Relaxed structures from a DFT study of a Si vacancy near the interface of SiO2 on the polar faces of 4H-SiC

They can include metastable forms and reference structures, such as a clean host or a free molecule. Learned potentials proposed many of the starting structures, and made any amorphous part.

A periodic cell (C91H8O63Si119, charge -1, net moment 1 μB), relaxed in HSE06:
281
Lattice="11.0972 0 0 -0.4268 11.089 0 -0.8096 0.6209 25.9901" pbc="T T T"
C 4.051 4.631 0.503
C 3.159 7.621 0.632
C 4.931 1.631 0.661
C 0.946 5.29 0.692
C 6.147 6.862 0.71
C 8.267 9.03 0.717
C 10.845 0.114 0.783
C 7.955 1.043 0.75
C 1.883 2.378 0.775
C 10.004 3.05 0.801
C 7.024 3.889 0.779
C 9.172 6.068 0.816
C 0.177 8.289 0.818
C 5.298 9.812 0.784
C 2.313 10.558 0.773
Si 2.727 5.844 1.139
Si 3.625 2.898 1.249
Si 5.72 5.137 1.317
Si 7.023 10.322 1.296
Si 1.457 0.66 1.398
Si 6.592 2.179 1.371
Si 0.599 3.577 1.395
Si 8.724 4.321 1.409
Si -0.233 6.579 1.441
Si 7.841 7.319 1.367
Si 4.866 8.069 1.363
Si 1.893 8.814 1.36
Si 9.976 9.498 1.394
Si 4.033 11.037 1.381
Si 9.624 1.365 1.515
C 2.525 5.774 3.01
C 3.62 2.895 3.171
C 5.822 5.017 3.161
C 7.875 7.321 3.244
C 4.909 8.199 3.196
C 1.905 8.809 3.242
C 7.042 10.313 3.207
C 1.467 0.667 3.273
C 9.6 1.388 3.346
C 6.591 2.142 3.252
C 0.612 3.597 3.27
C 8.741 4.358 3.277
C -0.231 6.574 3.294
C 9.999 9.523 3.271
C 4.028 11.041 3.255
Si 2.346 4.116 3.823
Si 6.171 0.421 3.868
Si 3.186 1.181 3.864
Si 0.207 1.892 3.927
Si 8.293 2.637 3.896
Si 5.302 3.398 3.859
Si 10.448 4.843 3.895
Si 7.421 5.604 3.867
Si 1.504 7.081 3.853
Si 9.574 7.804 3.892
Si 6.582 8.558 3.851
Si 3.611 9.292 3.883
Si 0.62 10.024 3.887
Si 8.724 10.752 3.906
C 2.35 4.129 5.73
C 1.499 7.075 5.744
C 6.602 8.572 5.747
C 6.174 0.417 5.762
C 3.187 1.177 5.767
C 0.205 1.899 5.801
C 8.3 2.633 5.778
C 5.318 3.379 5.754
C 10.45 4.85 5.775
C 7.454 5.597 5.755
C 9.589 7.808 5.775
C 3.61 9.312 5.772
C 0.625 10.031 5.781
C 8.729 10.758 5.787
C 4.474 6.354 5.86
Si 5.728 5.127 6.342
Si 1.487 0.67 6.403
Si 9.583 1.398 6.385
Si 6.587 2.14 6.377
Si 3.62 2.9 6.384
Si 0.651 3.634 6.376
Si 8.732 4.365 6.371
Si 2.79 5.854 6.357
Si -0.207 6.58 6.366
Si 7.865 7.329 6.362
Si 4.891 8.058 6.354
Si 1.917 8.797 6.387
Si 10.014 9.532 6.398
Si 7.019 10.277 6.397
Si 4.04 11.027 6.391
C -0.206 6.585 8.246
C 7.868 7.336 8.241
C 1.485 0.673 8.295
C 9.583 1.394 8.26
C 6.588 2.128 8.264
C 3.619 2.89 8.287
C 0.652 3.631 8.258
C 8.739 4.359 8.254
C 5.741 5.108 8.251
C 2.758 5.843 8.282
C 4.896 8.081 8.276
C 1.912 8.8 8.281
C 10.017 9.538 8.285
C 7.021 10.285 8.293
C 4.04 11.028 8.292
Si 10.048 3.109 8.845
Si 6.998 3.86 8.835
Si 9.168 6.118 8.82
Si 7.88 0.921 8.914
Si 4.888 1.658 8.936
Si 1.917 2.406 8.92
Si 4.042 4.617 8.907
Si 1.061 5.35 8.906
Si 6.165 6.834 8.88
Si 3.199 7.567 8.906
Si 0.205 8.303 8.897
Si 8.3 9.048 8.9
Si 5.314 9.789 8.923
Si 2.338 10.525 8.912
Si -0.658 11.269 8.904
C 10.059 3.095 10.708
C 6.991 3.848 10.689
C 9.168 6.123 10.671
C 7.884 0.926 10.827
C 1.913 2.412 10.829
C 4.043 4.612 10.822
C 1.055 5.344 10.82
C 6.171 6.833 10.784
C 3.198 7.57 10.819
C 0.199 8.297 10.79
C 8.3 9.048 10.797
C 5.315 9.791 10.831
C 2.333 10.527 10.804
C -0.663 11.277 10.799
C 4.885 1.655 10.869
Si 8.739 4.356 11.087
Si 1.478 0.678 11.403
Si 9.593 1.428 11.448
Si 6.611 2.167 11.447
Si 5.777 5.095 11.381
Si 2.77 5.846 11.445
Si -0.253 6.563 11.391
Si 7.886 7.301 11.38
Si 1.903 8.801 11.412
Si 10.018 9.544 11.389
Si 7.025 10.283 11.436
Si 3.607 2.906 11.494
Si 0.609 3.624 11.451
Si 4.906 8.063 11.456
Si 4.027 11.002 11.477
C 8.746 4.34 12.811
C 1.48 0.679 13.263
C 5.823 5.083 13.265
C -0.28 6.533 13.294
C 7.906 7.27 13.279
C 1.883 8.798 13.289
C 10.021 9.559 13.261
C 7.025 10.282 13.328
C 9.588 1.454 13.428
C 6.626 2.179 13.382
C 0.568 3.627 13.408
C 2.789 5.86 13.354
C 4.924 8.057 13.403
C 4.023 10.982 13.403
C 3.587 2.924 13.46
Si 10.199 4.794 13.839
Si 7.644 5.437 13.784
Si 9.601 7.814 13.838
Si 8.361 2.883 13.868
Si 4.56 6.299 13.914
Si 1.426 7.072 13.887
Si 0.623 10.047 13.877
Si 8.734 10.776 13.924
Si 6.174 0.431 13.961
Si 3.165 1.15 13.958
Si 0.228 1.875 13.987
Si 5.353 3.417 13.954
Si 2.251 4.198 14.034
Si 6.669 8.527 13.953
Si 3.56 9.216 14.027
C 8.725 4.408 15.128
H 1.268 7.144 15.335
O 4.793 6.163 15.546
O 9.545 7.943 15.471
O 0.673 10.213 15.524
O 6.065 0.444 15.58
O 2.953 1.03 15.59
O 5.513 3.63 15.588
O 6.996 8.561 15.586
O 3.328 8.942 15.648
O 8.741 10.512 15.556
O 0.427 1.656 15.651
O 1.995 4.486 15.654
Si 8.492 9.001 16.116
Si 1.53 0.542 16.211
H 8.707 4.449 16.213
Si 5.184 4.915 16.51
Si 6.214 0.753 17.14
H 10.391 1.76 17.074
Si 2.4 5.137 17.086
O 2.442 6.752 17.086
Si 3.073 8.248 17.104
O 7.444 1.777 17.326
O 3.879 4.575 17.4
O 6.267 5.278 17.648
O 4.881 1.468 17.737
O 8.751 8.942 17.685
O 4.528 8.191 17.793
O 1.22 11.489 17.814
O 10.013 1.551 17.937
O 6.058 10.412 17.864
O 2.076 9.095 18.059
O 1.507 4.595 18.32
Si 8.604 2.156 18.382
O 8.708 3.778 18.51
Si 5.57 9.074 18.637
O 8.94 6.478 18.707
Si 8.385 7.987 18.928
Si 1.474 10.318 18.932
O 6.775 8.077 19.037
Si 4.544 2.22 19.135
Si 5.869 5.038 19.241
O 2.985 2.612 19.271
O 5.474 3.486 19.409
Si 8.687 5.072 19.485
Si 1.88 3.719 19.646
H 4.821 5.937 19.713
O 0.068 10.017 19.656
O 8.176 1.456 19.776
O 4.857 9.557 19.988
O 7.21 5.229 20.127
O 0.524 3.013 20.176
O 2.509 10.66 20.152
O 4.953 1.164 20.275
O 9.046 8.591 20.255
O 9.777 4.848 20.645
Si 4.055 10.768 20.669
Si 10.09 9.683 20.817
O 2.429 4.662 20.871
Si 8.671 1.159 21.279
Si -0.516 3.595 21.288
O 9.243 10.97 21.305
O 9.544 2.453 21.726
O 1.039 6.687 21.769
O -0.244 9.002 22.069
O 7.344 0.938 22.196
Si 1.653 5.242 22.181
O 4.519 10.686 22.216
O 0.415 4.205 22.481
Si 0.182 7.623 22.776
Si 5.622 11.533 23.07
O 9.946 6.789 23.212
O 2.536 5.488 23.508
O 5.218 1.573 23.834
O 8.797 4.452 24.114
O 1.137 7.91 24.052
O 4.117 3.697 24.234
O 9.741 2.032 24.336
O 5.068 6.001 24.313
O 3.922 8.186 24.278
O 6.66 8.257 24.299
O 2.357 10.113 24.338
O 6.169 10.658 24.293
O 2.631 1.577 24.383
O 8.706 10.379 24.361
O -0.008 11.264 24.354
Si 9.552 5.87 24.48
Si 3.682 5.17 24.621
Si 4.08 2.204 24.771
Si 5.305 7.519 24.842
Si 2.431 8.564 24.783
Si 7.308 9.676 24.858
Si 1.493 11.323 24.927
Si 9.624 11.634 24.916
Si 8.779 3.12 25.074
O -0.137 5.645 25.28
O 7.437 2.134 25.36
O 8.525 6.756 25.368
H 0.994 3.006 25.671
H 6.256 4.489 25.675
H -0.65 8.87 25.714
H 4.462 10.457 25.682

A periodic cell (C91H8O63Si119, charge -2, net moment 2 μB), relaxed in HSE06:
281
Lattice="11.0972 0 0 -0.4268 11.089 0 -0.8096 0.6209 25.9901" pbc="T T T"
C 4.049 4.629 0.5
C 3.154 7.622 0.628
C 4.932 1.632 0.659
C 0.962 5.292 0.68
C 6.144 6.86 0.712
C 8.265 9.028 0.721
C 10.844 0.113 0.787
C 7.955 1.042 0.756
C 1.883 2.379 0.779
C 10.007 3.052 0.803
C 7.028 3.889 0.775
C 9.176 6.069 0.822
C 0.177 8.288 0.823
C 5.297 9.815 0.782
C 2.312 10.559 0.773
Si 2.724 5.843 1.201
Si 3.623 2.905 1.254
Si 5.711 5.131 1.31
Si 7.021 10.321 1.301
Si 1.457 0.663 1.403
Si 6.592 2.18 1.374
Si 0.609 3.59 1.406
Si 8.726 4.322 1.413
Si 7.84 7.315 1.375
Si 4.853 8.068 1.352
Si 1.894 8.81 1.365
Si 9.977 9.495 1.4
Si 4.031 11.039 1.382
Si 9.625 1.368 1.521
Si -0.216 6.57 1.453
C 2.613 5.803 3.016
C 5.848 4.992 3.146
C 3.616 2.9 3.169
C 4.915 8.244 3.178
C 1.901 8.805 3.242
C 7.04 10.314 3.211
C 1.464 0.665 3.276
C 6.59 2.14 3.255
C 0.612 3.592 3.278
C 8.742 4.357 3.281
C -0.24 6.581 3.305
C 7.867 7.323 3.251
C 9.995 9.522 3.275
C 4.024 11.046 3.257
C 9.598 1.386 3.351
Si 2.358 4.184 3.787
Si 1.546 7.032 3.817
Si 6.167 0.422 3.87
Si 3.181 1.193 3.861
Si 0.208 1.899 3.927
Si 8.293 2.638 3.898
Si 5.293 3.395 3.861
Si 10.456 4.846 3.893
Si 7.428 5.603 3.876
Si 9.576 7.799 3.896
Si 6.587 8.563 3.862
Si 3.595 9.297 3.886
Si 0.621 10.017 3.886
Si 8.725 10.752 3.909
C 2.355 4.139 5.722
C 1.507 7.072 5.735
C 6.174 0.42 5.766
C 3.188 1.18 5.768
C 0.207 1.902 5.804
C 8.301 2.635 5.782
C 5.319 3.386 5.757
C 10.451 4.851 5.777
C 7.455 5.598 5.762
C 9.59 7.81 5.782
C 6.602 8.574 5.754
C 3.613 9.31 5.775
C 0.626 10.031 5.783
C 8.729 10.76 5.791
C 4.489 6.361 5.852
Si 5.712 5.15 6.345
Si 2.824 5.866 6.34
Si 1.488 0.671 6.398
Si 9.586 1.401 6.384
Si 6.584 2.147 6.376
Si 3.615 2.912 6.372
Si 0.663 3.642 6.366
Si 8.735 4.369 6.371
Si -0.193 6.582 6.356
Si 7.866 7.329 6.363
Si 4.887 8.033 6.356
Si 1.918 8.787 6.376
Si 10.016 9.532 6.396
Si 7.017 10.278 6.398
Si 4.038 11.026 6.388
C -0.204 6.586 8.246
C 7.869 7.337 8.246
C 1.487 0.675 8.297
C 9.585 1.396 8.263
C 6.59 2.13 8.268
C 3.62 2.894 8.286
C 0.655 3.633 8.258
C 8.742 4.359 8.26
C 5.749 5.104 8.264
C 2.758 5.845 8.288
C 4.899 8.091 8.289
C 1.914 8.8 8.281
C 10.018 9.54 8.289
C 7.022 10.288 8.297
C 4.042 11.03 8.295
Si 10.053 3.112 8.841
Si 7 3.863 8.838
Si 9.172 6.12 8.817
Si 7.881 0.924 8.911
Si 4.888 1.661 8.931
Si 1.92 2.409 8.914
Si 4.044 4.622 8.902
Si 1.067 5.353 8.901
Si 6.163 6.835 8.878
Si 3.203 7.566 8.902
Si 0.208 8.302 8.892
Si 8.301 9.049 8.898
Si 5.315 9.791 8.924
Si 2.34 10.524 8.907
Si -0.656 11.27 8.901
C 10.062 3.096 10.71
C 6.995 3.847 10.696
C 9.17 6.125 10.673
C 7.887 0.927 10.83
C 1.916 2.414 10.831
C 4.045 4.613 10.826
C 1.056 5.345 10.823
C 6.173 6.835 10.789
C 3.199 7.573 10.823
C 0.201 8.298 10.791
C 8.302 9.05 10.801
C 5.317 9.796 10.837
C 2.335 10.528 10.805
C -0.66 11.278 10.8
C 4.887 1.657 10.871
Si 8.742 4.357 11.085
Si 1.48 0.68 11.4
Si 9.595 1.43 11.444
Si 6.614 2.168 11.445
Si 0.612 3.626 11.448
Si 5.779 5.096 11.378
Si 2.771 5.847 11.441
Si -0.251 6.563 11.388
Si 7.888 7.302 11.378
Si 1.905 8.802 11.409
Si 10.02 9.545 11.386
Si 7.027 10.286 11.435
Si 3.609 2.908 11.49
Si 4.907 8.066 11.453
Si 4.029 11.005 11.474
C 8.749 4.342 12.812
C 1.482 0.681 13.265
C 5.825 5.084 13.269
C -0.278 6.535 13.296
C 7.908 7.272 13.281
C 1.884 8.799 13.29
C 10.022 9.56 13.263
C 7.027 10.283 13.331
C 9.589 1.455 13.43
C 6.628 2.18 13.386
C 0.57 3.628 13.411
C 2.791 5.862 13.356
C 4.925 8.059 13.406
C 4.024 10.985 13.406
C 3.588 2.925 13.463
Si 10.202 4.795 13.838
Si 7.646 5.439 13.783
Si 9.603 7.816 13.837
Si 8.364 2.885 13.867
Si 4.56 6.301 13.912
Si 1.428 7.074 13.885
Si 0.624 10.048 13.875
Si 8.736 10.778 13.923
Si 6.175 0.432 13.96
Si 3.166 1.151 13.958
Si 0.23 1.876 13.986
Si 5.354 3.418 13.953
Si 2.253 4.199 14.032
Si 6.67 8.528 13.952
Si 3.561 9.218 14.025
C 8.727 4.41 15.129
H 1.27 7.146 15.333
O 4.791 6.164 15.548
O 9.547 7.944 15.472
O 0.674 10.212 15.525
O 6.065 0.442 15.582
O 2.953 1.031 15.592
O 5.512 3.63 15.591
O 6.997 8.562 15.588
O 8.743 10.513 15.559
O 0.427 1.656 15.654
O 1.998 4.486 15.655
O 3.328 8.945 15.65
Si 8.493 9.002 16.113
Si 1.529 0.543 16.209
H 8.709 4.45 16.214
Si 5.183 4.916 16.509
Si 6.21 0.754 17.14
H 10.387 1.758 17.068
Si 2.401 5.138 17.085
O 2.442 6.753 17.091
Si 3.072 8.249 17.102
O 7.44 1.779 17.329
O 3.88 4.578 17.404
O 6.265 5.278 17.65
O 4.877 1.47 17.736
O 8.749 8.941 17.684
O 4.526 8.192 17.794
O 1.219 11.488 17.814
O 10.011 1.553 17.933
O 6.053 10.415 17.868
O 2.076 9.095 18.061
O 1.505 4.596 18.319
Si 8.602 2.155 18.383
O 8.704 3.777 18.513
Si 5.566 9.076 18.639
O 8.934 6.477 18.708
Si 8.382 7.988 18.928
Si 1.472 10.318 18.934
O 6.771 8.079 19.037
Si 4.539 2.22 19.135
Si 5.866 5.038 19.24
O 2.981 2.615 19.27
O 5.471 3.486 19.41
Si 8.684 5.071 19.488
Si 1.876 3.722 19.648
H 4.819 5.937 19.713
O 0.066 10.014 19.656
O 8.176 1.452 19.774
O 4.851 9.557 19.988
O 7.206 5.229 20.128
O 0.519 3.015 20.171
O 2.506 10.661 20.153
O 4.949 1.163 20.272
O 9.043 8.592 20.253
O 9.774 4.847 20.646
Si 4.053 10.769 20.674
Si 10.089 9.679 20.821
O 2.424 4.665 20.869
Si 8.668 1.156 21.282
Si -0.517 3.594 21.29
O 9.242 10.969 21.3
O 9.542 2.451 21.72
O 1.022 6.678 21.768
O -0.248 8.995 22.067
O 7.339 0.936 22.191
Si 1.65 5.242 22.188
O 4.52 10.688 22.216
O 0.416 4.197 22.48
Si 0.171 7.615 22.784
Si 5.621 11.536 23.078
O 9.928 6.788 23.21
O 2.536 5.49 23.505
O 5.217 1.58 23.828
O 1.133 7.904 24.047
O 8.784 4.447 24.109
O 4.107 3.696 24.222
O 9.733 2.03 24.335
O 5.059 6.002 24.311
O 3.917 8.189 24.277
O 6.651 8.261 24.298
O 2.342 10.107 24.329
O 6.171 10.66 24.293
O 2.634 1.57 24.377
O 8.703 10.38 24.362
O -0.011 11.271 24.352
Si 9.538 5.867 24.485
Si 3.675 5.168 24.634
Si 4.077 2.208 24.775
Si 5.297 7.518 24.847
Si 2.423 8.56 24.792
Si 7.306 9.674 24.866
Si 1.49 11.322 24.931
Si 9.621 11.635 24.924
Si 8.777 3.121 25.082
O -0.152 5.638 25.268
O 7.436 2.131 25.363
O 8.509 6.752 25.37
H 0.99 3.011 25.675
H 6.265 4.482 25.672
H -0.651 8.865 25.719
H 4.462 10.467 25.681

A periodic cell (C91H8O63Si119, charge -3, net moment 1 μB), relaxed in HSE06:
281
Lattice="11.0972 0 0 -0.4268 11.089 0 -0.8096 0.6209 25.9901" pbc="T T T"
C 4.053 4.636 0.506
C 3.165 7.63 0.639
C 4.934 1.643 0.663
C 0.971 5.299 0.687
C 6.15 6.873 0.713
C 8.269 9.036 0.724
C 10.847 0.119 0.791
C 7.958 1.051 0.757
C 1.886 2.385 0.785
C 10.012 3.06 0.805
C 7.03 3.898 0.778
C 9.182 6.076 0.827
C 0.182 8.293 0.827
C 5.301 9.829 0.753
C 2.316 10.564 0.778
Si 2.733 5.854 1.218
Si 3.627 2.913 1.262
Si 5.716 5.149 1.314
Si 7.016 10.328 1.305
Si 1.463 0.667 1.409
Si 6.595 2.189 1.378
Si 0.614 3.598 1.415
Si 8.728 4.33 1.419
Si 7.84 7.322 1.381
Si 4.869 8.097 1.406
Si 1.904 8.809 1.374
Si 9.981 9.498 1.405
Si 4.041 11.041 1.388
Si 9.627 1.374 1.525
Si -0.21 6.575 1.461
C 2.593 5.786 3.022
C 5.854 4.989 3.146
C 3.612 2.905 3.176
C 4.916 8.19 3.186
C 1.912 8.804 3.245
C 7.055 10.327 3.21
C 1.465 0.666 3.281
C 6.59 2.146 3.258
C 0.605 3.587 3.286
C 8.741 4.362 3.286
C -0.242 6.585 3.312
C 7.867 7.332 3.251
C 10.001 9.526 3.279
C 4.021 11.056 3.26
C 9.6 1.392 3.354
Si 2.35 4.185 3.791
Si 1.554 7.03 3.817
Si 6.532 8.56 3.825
Si 6.168 0.419 3.861
Si 3.186 1.192 3.858
Si 0.207 1.897 3.929
Si 8.292 2.641 3.898
Si 5.29 3.398 3.863
Si 10.455 4.848 3.894
Si 7.423 5.616 3.874
Si 9.569 7.803 3.893
Si 3.651 9.261 3.85
Si 0.634 10.012 3.884
Si 8.723 10.755 3.903
C 2.347 4.13 5.729
C 1.506 7.065 5.741
C 6.595 8.568 5.744
C 6.173 0.415 5.764
C 3.187 1.175 5.77
C 0.203 1.896 5.809
C 8.298 2.633 5.785
C 5.317 3.379 5.762
C 10.447 4.847 5.782
C 7.448 5.595 5.765
C 9.587 7.807 5.784
C 3.616 9.301 5.765
C 0.626 10.026 5.785
C 8.727 10.756 5.792
C 4.474 6.333 5.886
Si 2.824 5.856 6.345
Si 4.88 8.013 6.333
Si 1.488 0.665 6.393
Si 9.582 1.395 6.38
Si 6.581 2.14 6.371
Si 3.612 2.906 6.369
Si 0.659 3.637 6.366
Si 8.728 4.368 6.368
Si 5.7 5.144 6.351
Si -0.194 6.58 6.352
Si 7.856 7.331 6.351
Si 1.926 8.781 6.362
Si 10.015 9.528 6.389
Si 7.011 10.265 6.385
Si 4.038 11.011 6.375
C -0.209 6.58 8.25
C 7.865 7.332 8.245
C 1.485 0.669 8.299
C 9.582 1.39 8.265
C 6.588 2.124 8.27
C 3.618 2.888 8.29
C 0.65 3.627 8.263
C 8.739 4.354 8.264
C 5.752 5.093 8.277
C 2.746 5.836 8.302
C 4.896 8.083 8.288
C 1.913 8.794 8.28
C 10.016 9.534 8.289
C 7.019 10.281 8.295
C 4.04 11.024 8.293
Si 10.049 3.106 8.838
Si 6.998 3.855 8.84
Si 9.166 6.116 8.813
Si 7.877 0.915 8.905
Si 4.885 1.654 8.925
Si 1.917 2.404 8.911
Si 4.041 4.618 8.9
Si 1.061 5.347 8.903
Si 6.158 6.829 8.872
Si 3.201 7.558 8.895
Si 0.208 8.297 8.886
Si 8.298 9.043 8.891
Si 5.311 9.781 8.916
Si 2.339 10.517 8.9
Si -0.658 11.264 8.896
C 10.059 3.09 10.712
C 6.994 3.838 10.702
C 9.165 6.119 10.675
C 7.884 0.92 10.83
C 1.913 2.408 10.833
C 4.043 4.607 10.829
C 1.049 5.338 10.83
C 6.17 6.829 10.791
C 3.196 7.567 10.825
C 0.198 8.293 10.792
C 8.299 9.044 10.8
C 5.315 9.79 10.837
C 2.333 10.523 10.806
C -0.663 11.272 10.801
C 4.885 1.651 10.873
Si 8.739 4.351 11.083
Si 1.478 0.674 11.396
Si 9.592 1.423 11.439
Si 6.611 2.161 11.442
Si 0.608 3.619 11.446
Si 5.776 5.09 11.374
Si 2.767 5.842 11.437
Si -0.255 6.558 11.385
Si 7.884 7.297 11.374
Si 4.904 8.06 11.446
Si 1.903 8.796 11.404
Si 10.018 9.539 11.382
Si 7.024 10.279 11.431
Si 3.606 2.902 11.486
Si 4.027 10.999 11.469
C 8.748 4.337 12.812
C 1.479 0.675 13.266
C 5.823 5.079 13.27
C -0.281 6.53 13.298
C 7.905 7.267 13.282
C 1.882 8.794 13.291
C 10.02 9.555 13.263
C 7.025 10.278 13.331
C 9.587 1.45 13.431
C 6.625 2.174 13.387
C 0.568 3.622 13.414
C 2.788 5.856 13.357
C 4.922 8.054 13.407
C 4.022 10.979 13.406
C 3.586 2.919 13.465
Si 10.2 4.791 13.838
Si 7.643 5.434 13.781
Si 9.6 7.81 13.836
Si 8.361 2.879 13.865
Si 4.558 6.296 13.909
Si 1.426 7.069 13.883
Si 6.666 8.523 13.949
Si 0.621 10.042 13.873
Si 8.733 10.773 13.92
Si 6.173 0.427 13.957
Si 3.164 1.146 13.955
Si 0.227 1.871 13.984
Si 5.352 3.412 13.951
Si 2.252 4.194 14.03
Si 3.559 9.214 14.021
C 8.725 4.404 15.129
H 1.269 7.141 15.332
O 4.788 6.161 15.548
O 9.543 7.939 15.473
O 0.671 10.206 15.526
O 6.066 0.437 15.582
O 2.952 1.024 15.593
O 5.51 3.625 15.591
O 6.993 8.558 15.589
O 8.74 10.509 15.558
O 0.425 1.65 15.655
O 1.999 4.482 15.658
O 3.327 8.944 15.652
Si 8.489 8.998 16.111
Si 1.528 0.536 16.207
H 8.706 4.446 16.214
Si 5.183 4.913 16.505
Si 6.209 0.755 17.138
H 10.385 1.755 17.055
Si 2.402 5.136 17.085
O 2.444 6.752 17.093
Si 3.073 8.249 17.101
O 7.438 1.779 17.331
O 3.882 4.577 17.406
O 6.266 5.277 17.647
O 4.875 1.473 17.73
O 8.746 8.94 17.683
O 4.527 8.192 17.795
O 1.218 11.483 17.813
O 10.011 1.558 17.924
O 6.051 10.418 17.873
O 2.077 9.092 18.065
O 1.507 4.598 18.32
Si 8.604 2.156 18.382
O 8.704 3.778 18.514
Si 5.564 9.077 18.642
O 8.932 6.478 18.71
Si 8.381 7.99 18.929
Si 1.472 10.316 18.936
O 6.771 8.081 19.04
Si 4.538 2.22 19.131
Si 5.865 5.036 19.237
O 2.98 2.618 19.27
O 5.472 3.485 19.406
Si 8.684 5.071 19.49
Si 1.877 3.727 19.651
H 4.818 5.936 19.709
O 0.066 10.013 19.657
O 8.185 1.451 19.772
O 4.846 9.556 19.99
O 7.205 5.228 20.126
O 0.519 3.019 20.17
O 2.506 10.662 20.153
O 4.949 1.161 20.263
O 9.044 8.594 20.252
O 9.775 4.849 20.646
Si 4.053 10.77 20.68
Si 10.092 9.678 20.828
O 2.425 4.67 20.87
Si 8.67 1.158 21.284
Si -0.514 3.597 21.295
O 9.243 10.969 21.299
O 9.546 2.453 21.716
O 1.024 6.68 21.77
O -0.243 8.993 22.068
O 7.335 0.947 22.18
Si 1.657 5.247 22.196
O 4.524 10.696 22.216
O 0.422 4.198 22.479
Si 0.18 7.617 22.798
Si 5.624 11.546 23.084
O 9.934 6.791 23.213
O 2.543 5.491 23.506
O 5.216 1.592 23.823
O 1.146 7.907 24.049
O 8.795 4.45 24.105
O 4.109 3.704 24.222
O 9.732 2.034 24.335
O 5.06 6.013 24.311
O 3.92 8.197 24.273
O 6.651 8.273 24.293
O 2.337 10.11 24.327
O 6.189 10.673 24.285
O 2.641 1.573 24.377
O 8.71 10.385 24.362
O -0.006 11.284 24.353
Si 9.542 5.871 24.494
Si 3.682 5.176 24.647
Si 4.079 2.217 24.785
Si 2.433 8.568 24.812
Si 5.298 7.531 24.859
Si 7.312 9.679 24.874
Si 1.495 11.326 24.94
Si 9.626 11.64 24.932
Si 8.781 3.128 25.088
O -0.148 5.646 25.27
O 7.435 2.146 25.361
O 8.506 6.752 25.371
H 0.992 3.017 25.682
H 6.271 4.491 25.675
H -0.648 8.867 25.724
H 4.468 10.518 25.655
